Relaxed structures: Fm-3m NaBr(110) on I41/amd HfSiO4(100)

3 cells of NaBr(110) on 2 of HfSiO4(100), with [001] along [001]; the film is strained by +5.0% and +1.2% in the plane and −2.5% along its normal. The learned potential PET-MAD placed the film on the substrate, for up to three pairs of terminations. DFT then relaxed up to 6 Å on each side of the interface, with the rest of the substrate held and the rest of the film rigid, and the same atoms of each slab alone.

The interface (27 Br, 24 Hf, 27 Na, 96 O and 24 Si atoms), relaxed in r2SCAN+rVV10:
198
Lattice="5.9625 0 0 0 13.114 0 0 0 50.4" pbc="T T F"
O 5.711 0 6.819
O 4.722 3.277 6.819
O 5.711 6.557 6.819
O 4.722 9.834 6.819
O 3.362 1.182 7.872
O 1.109 2.094 7.87
Si 5.926 3.277 7.875
O 1.108 4.462 7.869
O 3.361 5.371 7.87
Si 4.507 6.555 7.875
O 3.362 7.739 7.872
O 1.109 8.651 7.87
Si 5.926 9.834 7.875
O 1.108 11.019 7.869
O 3.361 11.928 7.87
Si 4.507 13.112 7.875
Hf 1.419 -0.001 8.052
Hf 3.05 3.277 8.052
Hf 1.419 6.556 8.052
Hf 3.05 9.835 8.052
O 4.947 3.279 9.224
O 5.487 6.555 9.224
O 4.947 9.836 9.224
O 5.487 13.112 9.224
O 2.587 3.279 10.071
O 1.883 6.555 10.072
O 2.587 9.836 10.071
O 1.883 13.112 10.072
Si 2.972 -0.001 11.284
Hf 5.941 0 11.275
O 4.043 1.214 11.287
O 0.427 2.063 11.288
Si 1.5 3.277 11.284
Hf 4.493 3.279 11.275
O 0.428 4.492 11.288
O 4.044 5.342 11.287
Si 2.972 6.556 11.284
Hf 5.941 6.557 11.275
O 4.043 7.771 11.287
O 0.427 8.62 11.288
Si 1.5 9.834 11.284
Hf 4.493 9.836 11.275
O 0.428 11.049 11.288
O 4.044 11.899 11.287
O 1.904 0 12.499
O 2.567 3.279 12.499
O 1.904 6.557 12.499
O 2.567 9.835 12.499
O 5.549 0 13.351
O 4.886 3.279 13.351
O 5.549 6.557 13.351
O 4.886 9.835 13.351
Hf 1.491 0 14.564
Si 4.472 0 14.564
O 3.395 1.213 14.564
O 1.077 2.065 14.564
Si 0 3.279 14.564
Hf 2.981 3.279 14.564
O 1.077 4.492 14.564
O 3.395 5.344 14.564
Hf 1.491 6.557 14.564
Si 4.472 6.557 14.564
O 3.395 7.77 14.564
O 1.077 8.622 14.564
Si 0 9.835 14.564
Hf 2.981 9.835 14.564
O 1.077 11.049 14.564
O 3.395 11.901 14.564
O 5.549 0 15.777
O 4.886 3.279 15.777
O 5.549 6.557 15.777
O 4.886 9.835 15.777
O 1.904 0 16.629
O 2.567 3.279 16.629
O 1.904 6.557 16.629
O 2.567 9.835 16.629
Hf 0 0 17.843
Si 2.981 0 17.843
O 4.058 1.213 17.843
O 0.414 2.065 17.843
Si 1.491 3.279 17.843
Hf 4.472 3.279 17.843
O 0.414 4.492 17.843
O 4.058 5.344 17.843
Hf 0 6.557 17.843
Si 2.981 6.557 17.843
O 4.058 7.77 17.843
O 0.414 8.622 17.843
Si 1.491 9.835 17.843
Hf 4.472 9.835 17.843
O 0.414 11.049 17.843
O 4.058 11.901 17.843
O 1.904 0 19.056
O 2.567 3.279 19.056
O 1.904 6.557 19.056
O 2.567 9.835 19.056
O 5.549 0 19.908
O 4.886 3.279 19.908
O 5.549 6.557 19.908
O 4.886 9.835 19.908
Si 4.481 0.003 21.128
O 3.406 1.218 21.123
O 1.067 2.064 21.123
Hf 2.965 3.279 21.115
Si 5.961 3.279 21.115
O 1.067 4.494 21.122
O 3.406 5.34 21.122
Hf 1.501 6.566 21.122
Si 4.481 6.554 21.128
O 3.41 7.77 21.121
O 1.067 8.622 21.118
Hf 2.978 9.836 21.124
Si 5.954 9.836 21.131
O 1.067 11.049 21.118
O 3.409 11.901 21.12
Hf 1.501 13.106 21.122
O 5.564 0.004 22.345
O 4.869 3.279 22.325
O 5.564 6.553 22.345
O 4.878 9.836 22.352
O 2.539 3.28 23.181
O 1.931 6.591 23.166
O 2.551 9.836 23.164
O 1.932 13.08 23.166
Hf 4.438 3.279 24.326
Hf 0.038 0.006 24.395
O 4.05 1.215 24.362
O 0.394 2.094 24.44
O 0.393 4.463 24.445
O 4.05 5.343 24.363
Hf 0.038 6.552 24.397
Si 2.961 6.563 24.441
O 0.403 8.632 24.43
Si 1.51 9.836 24.432
Hf 4.446 9.836 24.424
O 0.404 11.041 24.428
Si 2.961 13.109 24.442
Si 1.524 3.279 24.468
O 4.101 7.737 24.511
O 4.102 11.936 24.513
O 1.823 0.023 25.578
O 2.656 3.278 25.628
O 1.823 6.536 25.577
O 2.647 9.836 25.562
Br 5.231 1.003 27.267
Na 2.28 1.371 27.293
Na 2.28 5.21 27.304
Br 5.23 5.58 27.266
Br 5.253 9.845 27.259
Na 2.255 9.849 27.683
Na 5.251 3.288 29.31
Na 5.237 7.646 29.3
Na 5.236 12.048 29.299
Br 2.264 3.288 29.416
Br 2.258 7.593 29.39
Br 2.257 12.1 29.39
Br 5.243 9.847 31.344
Na 2.261 1.096 31.416
Br 5.242 1.117 31.371
Na 2.261 5.482 31.416
Br 5.242 5.461 31.37
Na 2.262 9.847 31.397
Br 2.262 3.289 33.425
Na 5.243 3.289 33.425
Br 2.262 7.661 33.425
Na 5.243 7.661 33.425
Br 2.262 12.032 33.425
Na 5.243 12.032 33.425
Na 2.262 1.103 35.456
Br 5.243 1.103 35.456
Na 2.262 5.475 35.456
Br 5.243 5.475 35.456
Na 2.262 9.846 35.456
Br 5.243 9.846 35.456
Br 2.262 3.289 37.487
Na 5.243 3.289 37.487
Br 2.262 7.661 37.487
Na 5.243 7.661 37.487
Br 2.262 12.032 37.487
Na 5.243 12.032 37.487
Na 2.26 1.105 39.49
Br 5.244 1.101 39.53
Na 2.26 5.477 39.49
Br 5.244 5.473 39.53
Na 2.26 9.848 39.49
Br 5.244 9.844 39.53
Br 2.266 3.291 41.529
Br 2.266 7.662 41.529
Br 2.266 12.034 41.529
Na 5.251 3.292 41.655
Na 5.251 7.663 41.655
Na 5.251 12.034 41.655
Na 2.267 1.105 43.369
Na 2.267 5.477 43.369
Na 2.267 9.848 43.369
Br 5.249 1.103 43.595
Br 5.249 5.475 43.595
Br 5.249 9.846 43.595

The strained slab of Fm-3m NaBr(110) alone (27 Br and 27 Na atoms), relaxed in r2SCAN+rVV10:
54
Lattice="5.9625 0 0 0 13.114 0 0 0 30.24" pbc="T T F"
Br 5.242 1.108 6.982
Br 5.242 5.476 6.98
Br 5.247 9.848 6.975
Na 2.255 1.109 7.203
Na 2.252 5.477 7.202
Na 2.265 9.849 7.2
Na 5.243 3.295 8.916
Na 5.245 7.665 8.907
Na 5.244 12.034 8.908
Br 2.261 7.664 9.046
Br 2.261 12.034 9.046
Br 2.261 3.295 9.052
Na 2.266 1.105 11.096
Br 5.243 1.104 11.055
Na 2.261 5.478 11.095
Br 5.244 5.473 11.055
Na 2.26 9.848 11.096
Br 5.242 9.845 11.054
Br 2.264 3.289 13.095
Na 5.245 3.289 13.095
Br 2.264 7.66 13.095
Na 5.245 7.66 13.095
Br 2.264 12.032 13.095
Na 5.245 12.032 13.095
Na 2.264 1.103 15.126
Br 5.245 1.103 15.126
Na 2.264 5.475 15.126
Br 5.245 5.475 15.126
Na 2.264 9.846 15.126
Br 5.245 9.846 15.126
Br 2.264 3.289 17.157
Na 5.245 3.289 17.157
Br 2.264 7.66 17.157
Na 5.245 7.66 17.157
Br 2.264 12.032 17.157
Na 5.245 12.032 17.157
Na 2.261 1.105 19.16
Br 5.246 1.101 19.2
Na 2.261 5.476 19.16
Br 5.246 5.473 19.2
Na 2.261 9.848 19.16
Br 5.246 9.844 19.2
Br 2.267 3.291 21.199
Br 2.267 7.662 21.199
Br 2.267 12.033 21.199
Na 5.253 3.292 21.325
Na 5.253 7.663 21.325
Na 5.253 12.034 21.325
Na 2.268 1.105 23.039
Na 2.268 5.476 23.039
Na 2.268 9.848 23.039
Br 5.25 1.103 23.265
Br 5.25 5.474 23.265
Br 5.25 9.846 23.265
